Relaxed structures from a DFT study of V on Cu's site at the 1/2⟨110⟩ edge dislocation in Cu (Fm-3m)

They can include metastable forms and reference structures, such as a clean host or a free molecule. Learned potentials proposed many of the starting structures, and made any amorphous part.

The defect in the dipole's cell (Cu743V, net moment 1.1 μB), relaxed in PBEsol with the first 504 atoms held:
744
Lattice="39.2928 0 0 0.0652 24.6673 2.1821 0 0 8.7284" pbc="T T T"
Cu 5.089 1.185 0.643
Cu 7.713 1.241 0.63
Cu 12.999 1.242 0.629
Cu 15.63 1.194 0.639
Cu 10.354 1.254 0.627
Cu 18.799 7.198 0.646
Cu 26.096 0.787 0.714
Cu 28.706 0.751 0.716
Cu 23.487 0.863 0.704
Cu 20.872 0.974 0.684
Cu 2.47 1.083 0.664
Cu 18.251 1.096 0.66
Cu 4.413 7.314 0.707
Cu 16.393 7.328 0.745
Cu 6.801 7.376 0.841
Cu 14.007 7.36 0.882
Cu 9.194 7.347 0.952
Cu 11.606 7.337 0.968
Cu 11.69 3.262 1.247
Cu 1.09 3.043 1.344
Cu 19.637 3.057 1.338
Cu 3.714 3.163 1.313
Cu 6.355 3.248 1.277
Cu 14.358 3.248 1.267
Cu 17.007 3.177 1.303
Cu 9.016 3.266 1.251
Cu 25.071 9.005 1.345
Cu 27.552 8.967 1.328
Cu 27.433 2.8 1.384
Cu 30.016 2.782 1.385
Cu 32.599 2.797 1.386
Cu 35.184 2.846 1.381
Cu 22.25 2.94 1.364
Cu 24.846 2.852 1.379
Cu 37.776 2.931 1.367
Cu 22.6 9.085 1.366
Cu 20.147 9.207 1.397
Cu 3.089 9.328 1.43
Cu 17.708 9.346 1.448
Cu 22.742 15.31 1.433
Cu 5.526 9.432 1.498
Cu 15.269 9.433 1.52
Cu 20.303 15.45 1.482
Cu 15.375 15.643 1.532
Cu 17.848 15.568 1.511
Cu 7.921 15.679 1.546
Cu 12.893 15.679 1.548
Cu 10.399 9.442 1.607
Cu 12.832 9.444 1.587
Cu 7.966 9.455 1.571
Cu 10.407 15.689 1.554
Cu 10.356 5.27 1.825
Cu 13.034 5.269 1.841
Cu 4.961 5.233 1.935
Cu 15.742 5.24 1.909
Cu 7.671 5.276 1.856
Cu 21.044 5.02 2.031
Cu 38.989 5.01 2.039
Cu 2.3 5.124 2.001
Cu 18.425 5.138 1.986
Cu 28.745 4.833 2.072
Cu 31.298 4.831 2.073
Cu 23.625 4.925 2.056
Cu 26.189 4.862 2.068
Cu 33.853 4.858 2.071
Cu 36.414 4.918 2.061
Cu 23.883 11.112 2.106
Cu 26.346 11.054 2.075
Cu 21.429 11.22 2.137
Cu 24.061 17.325 2.143
Cu 18.982 11.357 2.171
Cu 4.266 11.46 2.203
Cu 6.72 11.522 2.248
Cu 16.533 11.468 2.212
Cu 21.652 17.459 2.234
Cu 24.803 23.457 2.235
Cu 22.181 23.559 2.213
Cu 19.561 23.681 2.189
Cu 3.9 23.779 2.171
Cu 16.947 23.789 2.17
Cu 6.506 23.856 2.16
Cu 9.114 23.892 2.158
Cu 11.727 23.894 2.159
Cu 14.338 23.862 2.16
Cu 9.175 11.532 2.286
Cu 11.625 11.528 2.291
Cu 14.078 11.518 2.26
Cu 19.193 17.585 2.266
Cu 6.636 17.729 2.274
Cu 14.188 17.732 2.275
Cu 16.699 17.677 2.273
Cu 9.154 17.755 2.276
Cu 11.671 17.755 2.277
Cu 3.779 1.138 2.835
Cu 6.399 1.22 2.817
Cu 14.316 1.224 2.814
Cu 16.941 1.15 2.831
Cu 9.031 1.251 2.81
Cu 11.678 1.251 2.809
Cu 24.998 6.94 2.784
Cu 27.512 6.899 2.781
Cu 30.03 6.886 2.78
Cu 32.547 6.896 2.782
Cu 35.064 6.934 2.784
Cu 22.495 7.017 2.787
Cu 37.572 7.008 2.784
Cu 0.765 7.115 2.794
Cu 20.02 7.13 2.805
Cu 3.209 7.248 2.841
Cu 25.143 13.148 2.826
Cu 24.791 0.82 2.893
Cu 27.4 0.765 2.898
Cu 22.18 0.915 2.877
Cu 1.16 1.023 2.858
Cu 19.562 1.036 2.854
Cu 17.591 7.269 2.869
Cu 22.69 13.235 2.871
Cu 20.244 13.369 2.907
Cu 17.794 13.494 2.938
Cu 5.608 7.36 2.953
Cu 15.2 7.36 2.996
Cu 5.47 13.57 2.965
Cu 7.936 13.607 2.993
Cu 10.403 13.612 3.007
Cu 12.869 13.604 2.997
Cu 15.334 13.572 2.97
Cu 20.692 19.578 3.042
Cu 18.099 19.684 3.009
Cu 7.864 19.8 2.985
Cu 10.417 19.815 2.985
Cu 12.971 19.803 2.987
Cu 15.529 19.76 2.993
Cu 12.81 7.347 3.118
Cu 7.995 7.365 3.088
Cu 23.334 19.458 3.099
Cu 10.399 7.336 3.155
Cu 7.683 3.263 3.444
Cu 10.353 3.264 3.428
Cu 13.026 3.259 3.437
Cu 20.946 2.996 3.534
Cu 39.077 2.984 3.539
Cu 2.4 3.104 3.512
Cu 18.324 3.12 3.504
Cu 5.032 3.214 3.477
Cu 15.685 3.222 3.467
Cu 23.833 9.04 3.537
Cu 26.311 8.982 3.518
Cu 28.795 8.958 3.506
Cu 26.14 2.821 3.565
Cu 28.725 2.787 3.567
Cu 31.308 2.786 3.568
Cu 33.891 2.817 3.567
Cu 23.549 2.892 3.555
Cu 36.479 2.884 3.558
Cu 21.371 9.142 3.562
Cu 1.87 9.259 3.587
Cu 18.926 9.278 3.602
Cu 4.307 9.389 3.643
Cu 23.96 15.253 3.582
Cu 21.523 15.38 3.643
Cu 14.05 9.445 3.74
Cu 16.489 9.4 3.664
Cu 6.747 9.452 3.719
Cu 19.077 15.513 3.68
Cu 16.613 15.611 3.704
Cu 6.678 15.664 3.721
Cu 9.164 15.687 3.733
Cu 11.65 15.686 3.735
Cu 14.135 15.665 3.723
Cu 22.108 21.536 3.732
Cu 19.487 21.659 3.703
Cu 6.545 21.821 3.673
Cu 14.296 21.827 3.674
Cu 16.885 21.76 3.683
Cu 9.128 21.856 3.671
Cu 11.711 21.858 3.672
Cu 9.183 9.448 3.778
Cu 11.615 9.441 3.786
Cu 24.745 21.429 3.769
Cu 9.018 5.274 4.016
Cu 11.693 5.269 4.009
Cu 17.093 5.196 4.133
Cu 6.315 5.265 4.074
Cu 14.385 5.262 4.051
Cu 24.909 4.889 4.246
Cu 35.132 4.884 4.25
Cu 22.338 4.968 4.228
Cu 37.699 4.961 4.234
Cu 0.993 5.065 4.204
Cu 19.741 5.077 4.194
Cu 3.622 5.183 4.154
Cu 27.468 4.844 4.253
Cu 30.021 4.828 4.255
Cu 32.575 4.841 4.255
Cu 25.114 11.077 4.273
Cu 22.654 11.16 4.304
Cu 20.205 11.288 4.336
Cu 5.203 23.822 4.347
Cu 15.642 23.831 4.346
Cu 7.809 23.879 4.34
Cu 10.42 23.897 4.341
Cu 13.033 23.882 4.341
Cu 17.758 11.419 4.373
Cu 5.492 11.499 4.407
Cu 15.305 11.501 4.418
Cu 22.862 17.388 4.38
Cu 20.428 17.526 4.438
Cu 26.115 23.425 4.424
Cu 23.492 23.503 4.407
Cu 20.87 23.62 4.383
Cu 18.253 23.739 4.361
Cu 7.948 11.531 4.452
Cu 10.4 11.53 4.475
Cu 12.851 11.526 4.461
Cu 17.949 17.636 4.453
Cu 7.895 17.745 4.457
Cu 12.93 17.747 4.459
Cu 15.445 17.709 4.456
Cu 10.413 17.758 4.459
Cu 20.872 0.974 5.048
Cu 2.47 1.083 5.029
Cu 18.251 1.096 5.024
Cu 5.089 1.185 5.007
Cu 7.713 1.241 4.994
Cu 12.999 1.242 4.993
Cu 15.63 1.194 5.003
Cu 10.354 1.254 4.991
Cu 26.254 6.915 4.964
Cu 28.771 6.889 4.962
Cu 31.288 6.888 4.963
Cu 33.806 6.911 4.966
Cu 23.744 6.974 4.967
Cu 36.32 6.966 4.966
Cu 21.253 7.069 4.975
Cu 38.819 7.058 4.969
Cu 1.993 7.179 4.992
Cu 18.799 7.198 5.011
Cu 23.916 13.183 5.031
Cu 26.096 0.787 5.079
Cu 28.706 0.751 5.08
Cu 23.487 0.863 5.068
Cu 4.413 7.314 5.071
Cu 16.393 7.328 5.109
Cu 21.467 13.3 5.072
Cu 19.02 13.436 5.105
Cu 16.565 13.54 5.136
Cu 6.801 7.376 5.206
Cu 14.007 7.36 5.246
Cu 6.703 13.594 5.162
Cu 9.17 13.612 5.185
Cu 11.636 13.61 5.187
Cu 14.101 13.593 5.167
Cu 22.005 19.517 5.248
Cu 19.391 19.634 5.205
Cu 16.812 19.727 5.182
Cu 6.586 19.781 5.169
Cu 9.141 19.811 5.166
Cu 11.694 19.812 5.167
Cu 14.249 19.785 5.171
Cu 9.194 7.347 5.316
Cu 11.606 7.337 5.332
Cu 24.681 19.411 5.322
Cu 6.355 3.248 5.641
Cu 14.358 3.248 5.632
Cu 9.016 3.266 5.615
Cu 11.69 3.262 5.612
Cu 27.433 2.8 5.749
Cu 35.184 2.846 5.746
Cu 22.25 2.94 5.728
Cu 24.846 2.852 5.743
Cu 37.776 2.931 5.731
Cu 1.09 3.043 5.708
Cu 19.637 3.057 5.702
Cu 3.714 3.163 5.677
Cu 17.007 3.177 5.668
Cu 25.071 9.005 5.709
Cu 27.552 8.967 5.693
Cu 22.6 9.085 5.73
Cu 30.016 2.782 5.75
Cu 32.599 2.797 5.75
Cu 20.147 9.207 5.761
Cu 3.089 9.328 5.794
Cu 17.708 9.346 5.812
Cu 22.742 15.31 5.798
Cu 20.303 15.45 5.846
Cu 5.526 9.432 5.862
Cu 15.269 9.433 5.884
Cu 7.966 9.455 5.936
Cu 15.375 15.643 5.896
Cu 17.848 15.568 5.875
Cu 7.921 15.679 5.91
Cu 10.407 15.689 5.918
Cu 12.893 15.679 5.912
Cu 23.424 21.477 5.933
Cu 20.795 21.598 5.898
Cu 18.184 21.713 5.874
Cu 5.251 21.791 5.859
Cu 7.837 21.843 5.854
Cu 13.003 21.847 5.855
Cu 15.589 21.798 5.86
Cu 10.42 21.861 5.854
Cu 10.399 9.442 5.971
Cu 12.832 9.444 5.951
Cu 7.671 5.276 6.22
Cu 10.356 5.27 6.189
Cu 13.034 5.268 6.205
Cu 18.425 5.138 6.35
Cu 4.961 5.233 6.299
Cu 15.742 5.24 6.273
Cu 28.745 4.833 6.436
Cu 31.298 4.831 6.437
Cu 23.625 4.925 6.421
Cu 26.189 4.862 6.432
Cu 33.853 4.858 6.435
Cu 36.414 4.918 6.425
Cu 21.044 5.02 6.395
Cu 38.989 5.01 6.403
Cu 2.3 5.124 6.365
Cu 26.346 11.054 6.439
Cu 23.883 11.112 6.471
Cu 21.429 11.22 6.501
Cu 18.982 11.357 6.535
Cu 24.061 17.325 6.507
Cu 3.9 23.779 6.536
Cu 16.947 23.789 6.534
Cu 6.506 23.856 6.524
Cu 9.114 23.892 6.523
Cu 11.727 23.894 6.523
Cu 14.338 23.862 6.525
Cu 4.266 11.46 6.567
Cu 6.72 11.522 6.612
Cu 9.175 11.532 6.65
Cu 14.078 11.518 6.624
Cu 16.533 11.468 6.577
Cu 21.652 17.459 6.599
Cu 19.193 17.585 6.631
Cu 6.636 17.729 6.638
Cu 14.188 17.732 6.639
Cu 16.699 17.677 6.637
Cu 9.154 17.755 6.641
Cu 11.671 17.755 6.642
Cu 24.803 23.457 6.599
Cu 22.181 23.559 6.577
Cu 19.561 23.681 6.553
Cu 11.625 11.528 6.655
Cu 24.998 6.94 7.148
Cu 27.512 6.899 7.145
Cu 30.03 6.886 7.144
Cu 32.547 6.896 7.146
Cu 35.064 6.934 7.148
Cu 37.572 7.008 7.148
Cu 22.18 0.915 7.241
Cu 1.16 1.023 7.222
Cu 19.562 1.036 7.218
Cu 3.779 1.138 7.199
Cu 6.399 1.22 7.181
Cu 14.316 1.224 7.178
Cu 16.941 1.15 7.195
Cu 9.031 1.251 7.173
Cu 11.678 1.251 7.173
Cu 22.495 7.017 7.151
Cu 0.765 7.115 7.157
Cu 20.02 7.13 7.168
Cu 3.209 7.248 7.204
Cu 17.591 7.269 7.233
Cu 25.143 13.148 7.19
Cu 22.69 13.235 7.235
Cu 24.791 0.82 7.256
Cu 27.4 0.765 7.262
Cu 5.608 7.36 7.316
Cu 20.244 13.369 7.271
Cu 17.794 13.494 7.303
Cu 5.47 13.57 7.33
Cu 15.334 13.572 7.334
Cu 7.864 19.8 7.349
Cu 10.417 19.815 7.349
Cu 15.2 7.36 7.36
Cu 7.936 13.607 7.357
Cu 10.403 13.612 7.371
Cu 12.869 13.604 7.362
Cu 20.692 19.578 7.406
Cu 18.099 19.684 7.374
Cu 12.971 19.803 7.351
Cu 15.529 19.76 7.357
Cu 10.399 7.336 7.519
Cu 12.809 7.347 7.482
Cu 7.995 7.365 7.452
Cu 23.334 19.458 7.463
Cu 5.032 3.214 7.841
Cu 15.685 3.222 7.83
Cu 7.683 3.263 7.808
Cu 10.353 3.264 7.792
Cu 13.026 3.259 7.801
Cu 26.14 2.821 7.929
Cu 28.725 2.787 7.931
Cu 31.308 2.786 7.932
Cu 33.891 2.817 7.931
Cu 23.549 2.892 7.919
Cu 36.479 2.884 7.921
Cu 20.946 2.996 7.898
Cu 39.077 2.984 7.902
Cu 2.4 3.104 7.875
Cu 18.324 3.12 7.868
Cu 23.833 9.04 7.901
Cu 26.311 8.982 7.882
Cu 28.795 8.958 7.869
Cu 21.371 9.142 7.926
Cu 23.96 15.253 7.947
Cu 1.87 9.259 7.951
Cu 18.926 9.278 7.965
Cu 4.307 9.389 8.007
Cu 16.489 9.4 8.028
Cu 21.523 15.379 8.007
Cu 19.077 15.513 8.045
Cu 6.545 21.821 8.037
Cu 14.296 21.827 8.038
Cu 16.885 21.76 8.048
Cu 9.128 21.856 8.036
Cu 11.711 21.858 8.036
Cu 9.183 9.448 8.142
Cu 14.05 9.445 8.104
Cu 6.747 9.452 8.083
Cu 16.613 15.611 8.069
Cu 6.678 15.664 8.086
Cu 9.164 15.687 8.098
Cu 11.65 15.686 8.099
Cu 14.135 15.665 8.088
Cu 24.745 21.429 8.134
Cu 22.108 21.536 8.097
Cu 19.487 21.659 8.067
Cu 11.615 9.441 8.15
Cu 6.315 5.265 8.438
Cu 9.018 5.274 8.38
Cu 11.693 5.269 8.373
Cu 14.385 5.262 8.414
Cu 3.622 5.183 8.518
Cu 17.093 5.196 8.497
Cu 27.468 4.844 8.616
Cu 30.021 4.828 8.618
Cu 32.575 4.841 8.619
Cu 24.909 4.889 8.609
Cu 35.132 4.884 8.613
Cu 22.338 4.968 8.592
Cu 37.699 4.961 8.597
Cu 0.993 5.065 8.568
Cu 19.741 5.077 8.558
Cu 25.114 11.077 8.637
Cu 22.654 11.16 8.668
Cu 20.205 11.288 8.699
Cu 17.758 11.419 8.737
Cu 22.862 17.388 8.744
Cu 20.87 23.62 8.748
Cu 18.253 23.739 8.725
Cu 5.203 23.822 8.711
Cu 15.642 23.831 8.711
Cu 7.809 23.879 8.705
Cu 10.42 23.897 8.706
Cu 13.033 23.882 8.706
Cu 5.492 11.499 8.771
Cu 7.948 11.531 8.816
Cu 10.4 11.53 8.839
Cu 12.851 11.526 8.825
Cu 15.305 11.501 8.782
Cu 20.428 17.526 8.803
Cu 17.949 17.636 8.818
Cu 7.895 17.745 8.822
Cu 12.93 17.747 8.823
Cu 15.445 17.709 8.821
Cu 10.413 17.758 8.824
Cu 26.115 23.425 8.789
Cu 23.492 23.503 8.771
Cu 26.254 6.915 9.328
Cu 28.771 6.889 9.326
Cu 31.288 6.888 9.327
Cu 33.806 6.911 9.329
Cu 23.744 6.974 9.331
Cu 36.32 6.966 9.33
Cu 21.253 7.069 9.338
Cu 38.819 7.058 9.332
Cu 1.993 7.179 9.356
Cu 23.916 13.183 9.396
Cu 21.467 13.3 9.436
Cu 19.02 13.436 9.47
Cu 16.565 13.54 9.501
Cu 6.703 13.594 9.527
Cu 9.17 13.612 9.549
Cu 14.101 13.593 9.532
Cu 16.812 19.727 9.546
Cu 6.586 19.781 9.534
Cu 9.141 19.811 9.531
Cu 11.694 19.812 9.532
Cu 14.249 19.785 9.536
Cu 11.636 13.61 9.552
Cu 22.005 19.517 9.613
Cu 19.391 19.634 9.57
Cu 24.681 19.411 9.687
Cu 18.184 21.713 10.239
Cu 5.251 21.791 10.224
Cu 7.837 21.843 10.218
Cu 13.003 21.847 10.22
Cu 15.589 21.798 10.224
Cu 10.42 21.861 10.219
Cu 23.424 21.477 10.297
Cu 20.795 21.598 10.263
Cu 31.318 0.749 0.716
Cu 33.927 0.787 0.712
Cu 36.533 0.858 0.704
Cu 39.149 0.968 0.689
Cu 30.037 8.953 1.322
Cu 32.525 8.961 1.33
Cu 35.009 8.996 1.344
Cu 37.483 9.076 1.36
Cu 0.648 9.191 1.386
Cu 25.177 15.215 1.363
Cu 34.922 15.201 1.383
Cu 37.358 15.309 1.444
Cu 0.507 15.44 1.489
Cu 2.965 15.558 1.514
Cu 5.438 15.64 1.532
Cu 28.838 17.306 1.916
Cu 31.243 17.296 1.922
Cu 26.443 17.284 2.003
Cu 28.812 11.033 2.054
Cu 31.277 11.028 2.056
Cu 33.745 11.045 2.078
Cu 36.209 11.102 2.106
Cu 38.664 11.208 2.133
Cu 33.629 17.252 2.072
Cu 1.817 11.342 2.165
Cu 36.033 17.34 2.172
Cu 38.461 17.454 2.238
Cu 27.433 23.404 2.246
Cu 30.08 23.386 2.246
Cu 32.717 23.401 2.244
Cu 35.345 23.456 2.233
Cu 37.975 23.564 2.219
Cu 1.291 23.67 2.193
Cu 1.628 17.576 2.274
Cu 4.125 17.67 2.273
Cu 27.597 13.119 2.782
Cu 30.049 13.113 2.766
Cu 32.5 13.109 2.788
Cu 34.955 13.13 2.84
Cu 30.013 0.747 2.898
Cu 32.624 0.763 2.899
Cu 35.231 0.816 2.894
Cu 37.839 0.908 2.879
Cu 37.405 13.229 2.873
Cu 0.558 13.359 2.908
Cu 3.01 13.483 2.938
Cu 0.155 19.57 3.041
Cu 2.74 19.674 3.01
Cu 5.308 19.754 2.991
Cu 36.822 19.462 3.1
Cu 26.041 19.385 3.184
Cu 28.742 19.376 3.228
Cu 31.426 19.366 3.216
Cu 34.122 19.377 3.169
Cu 31.281 8.954 3.507
Cu 33.767 8.974 3.517
Cu 36.248 9.03 3.533
Cu 26.398 15.201 3.507
Cu 28.832 15.201 3.456
Cu 31.264 15.194 3.464
Cu 33.7 15.182 3.528
Cu 38.714 9.129 3.553
Cu 36.14 15.249 3.596
Cu 38.579 15.373 3.651
Cu 1.734 15.503 3.684
Cu 4.199 15.605 3.706
Cu 38.042 21.533 3.736
Cu 1.361 21.65 3.707
Cu 3.958 21.751 3.684
Cu 27.406 21.386 3.8
Cu 30.083 21.378 3.807
Cu 32.751 21.379 3.792
Cu 35.405 21.427 3.762
Cu 27.637 17.296 4.128
Cu 30.045 17.308 4.087
Cu 27.578 11.04 4.244
Cu 30.045 11.032 4.233
Cu 32.511 11.034 4.247
Cu 32.435 17.273 4.17
Cu 34.977 11.061 4.277
Cu 37.437 11.15 4.301
Cu 0.595 11.274 4.33
Cu 25.253 17.288 4.256
Cu 34.838 17.277 4.289
Cu 3.041 11.405 4.365
Cu 37.253 17.384 4.387
Cu 0.39 17.517 4.445
Cu 28.756 23.393 4.429
Cu 31.402 23.392 4.429
Cu 34.034 23.43 4.416
Cu 36.656 23.501 4.405
Cu 39.276 23.61 4.387
Cu 2.597 23.728 4.364
Cu 2.875 17.626 4.455
Cu 5.379 17.704 4.456
Cu 28.821 13.114 4.95
Cu 26.37 13.128 4.984
Cu 31.272 13.11 4.956
Cu 33.727 13.117 4.994
Cu 36.181 13.177 5.036
Cu 31.319 0.749 5.081
Cu 33.929 0.786 5.078
Cu 36.535 0.857 5.068
Cu 39.146 0.963 5.051
Cu 38.631 13.288 5.074
Cu 1.785 13.423 5.104
Cu 4.239 13.533 5.134
Cu 38.134 19.508 5.249
Cu 1.449 19.624 5.207
Cu 4.025 19.718 5.18
Cu 35.475 19.406 5.307
Cu 27.395 19.377 5.394
Cu 30.078 19.374 5.413
Cu 32.761 19.373 5.377
Cu 30.043 15.198 5.634
Cu 30.036 8.951 5.685
Cu 32.525 8.96 5.694
Cu 35.009 8.994 5.709
Cu 37.483 9.075 5.724
Cu 0.649 9.189 5.749
Cu 25.178 15.216 5.726
Cu 27.614 15.199 5.657
Cu 32.479 15.186 5.672
Cu 34.92 15.206 5.745
Cu 37.363 15.299 5.805
Cu 0.511 15.439 5.851
Cu 2.966 15.558 5.879
Cu 5.439 15.64 5.895
Cu 34.079 21.412 5.946
Cu 36.722 21.473 5.93
Cu 39.346 21.588 5.902
Cu 2.66 21.703 5.876
Cu 26.071 21.399 5.968
Cu 28.742 21.382 5.99
Cu 31.417 21.38 5.988
Cu 28.837 17.307 6.273
Cu 31.24 17.293 6.3
Cu 28.811 11.034 6.417
Cu 31.274 11.022 6.418
Cu 33.745 11.044 6.441
Cu 26.444 17.283 6.368
Cu 33.641 17.276 6.397
Cu 36.209 11.102 6.469
Cu 38.667 11.201 6.496
Cu 1.818 11.342 6.529
Cu 36.048 17.313 6.51
Cu 38.463 17.45 6.612
Cu 1.629 17.575 6.632
Cu 4.124 17.669 6.639
Cu 27.432 23.404 6.609
Cu 30.077 23.391 6.613
Cu 32.721 23.404 6.608
Cu 35.347 23.455 6.596
Cu 37.965 23.552 6.577
Cu 1.289 23.669 6.557
Cu 27.597 13.119 7.146
Cu 30.046 13.108 7.13
Cu 32.495 13.096 7.15
Cu 37.839 0.908 7.243
Cu 34.955 13.133 7.197
Cu 37.411 13.218 7.236
Cu 30.013 0.746 7.262
Cu 32.624 0.762 7.263
Cu 35.231 0.816 7.257
Cu 0.561 13.356 7.272
Cu 3.01 13.484 7.302
Cu 0.148 19.566 7.406
Cu 2.742 19.674 7.373
Cu 5.308 19.754 7.356
Cu 26.042 19.385 7.548
Cu 34.125 19.413 7.502
Cu 36.792 19.445 7.466
Cu 28.739 19.376 7.594
Cu 31.417 19.371 7.587
Cu 28.828 15.2 7.823
Cu 31.257 15.184 7.824
Cu 31.282 8.954 7.871
Cu 33.768 8.974 7.882
Cu 36.248 9.031 7.897
Cu 38.714 9.129 7.918
Cu 26.397 15.2 7.87
Cu 33.695 15.179 7.881
Cu 36.143 15.247 7.958
Cu 38.582 15.367 8.013
Cu 1.734 15.502 8.05
Cu 3.958 21.751 8.049
Cu 4.199 15.605 8.069
Cu 35.404 21.439 8.131
Cu 38.034 21.529 8.094
Cu 1.359 21.648 8.068
Cu 27.404 21.387 8.164
Cu 30.08 21.378 8.175
Cu 32.749 21.387 8.157
Cu 27.624 17.297 8.494
Cu 30.013 17.304 8.453
Cu 32.41 17.263 8.51
Cu 27.578 11.04 8.608
Cu 30.044 11.029 8.598
Cu 32.511 11.033 8.612
Cu 34.977 11.065 8.639
Cu 25.245 17.288 8.621
Cu 37.437 11.15 8.665
Cu 0.595 11.273 8.695
Cu 3.041 11.406 8.729
V 34.819 17.319 8.661
Cu 39.275 23.61 8.749
Cu 2.596 23.727 8.727
Cu 37.264 17.38 8.759
Cu 0.414 17.515 8.808
Cu 2.883 17.626 8.82
Cu 5.385 17.704 8.82
Cu 28.755 23.393 8.793
Cu 31.4 23.391 8.795
Cu 34.033 23.427 8.786
Cu 36.658 23.502 8.77
Cu 26.37 13.128 9.348
Cu 28.822 13.113 9.317
Cu 31.273 13.108 9.319
Cu 33.727 13.115 9.357
Cu 36.182 13.174 9.401
Cu 38.629 13.291 9.438
Cu 1.784 13.423 9.471
Cu 4.239 13.533 9.497
Cu 4.024 19.718 9.546
Cu 38.138 19.513 9.611
Cu 1.449 19.624 9.568
Cu 32.812 19.345 9.724
Cu 35.497 19.451 9.694
Cu 27.394 19.378 9.762
Cu 30.081 19.372 9.776
Cu 27.613 15.198 10.023
Cu 30.047 15.199 9.999
Cu 32.483 15.187 10.032
Cu 2.66 21.703 10.24
Cu 26.071 21.399 10.333
Cu 31.428 21.364 10.346
Cu 34.076 21.403 10.329
Cu 36.741 21.501 10.305
Cu 0.055 21.591 10.264
Cu 28.741 21.381 10.354
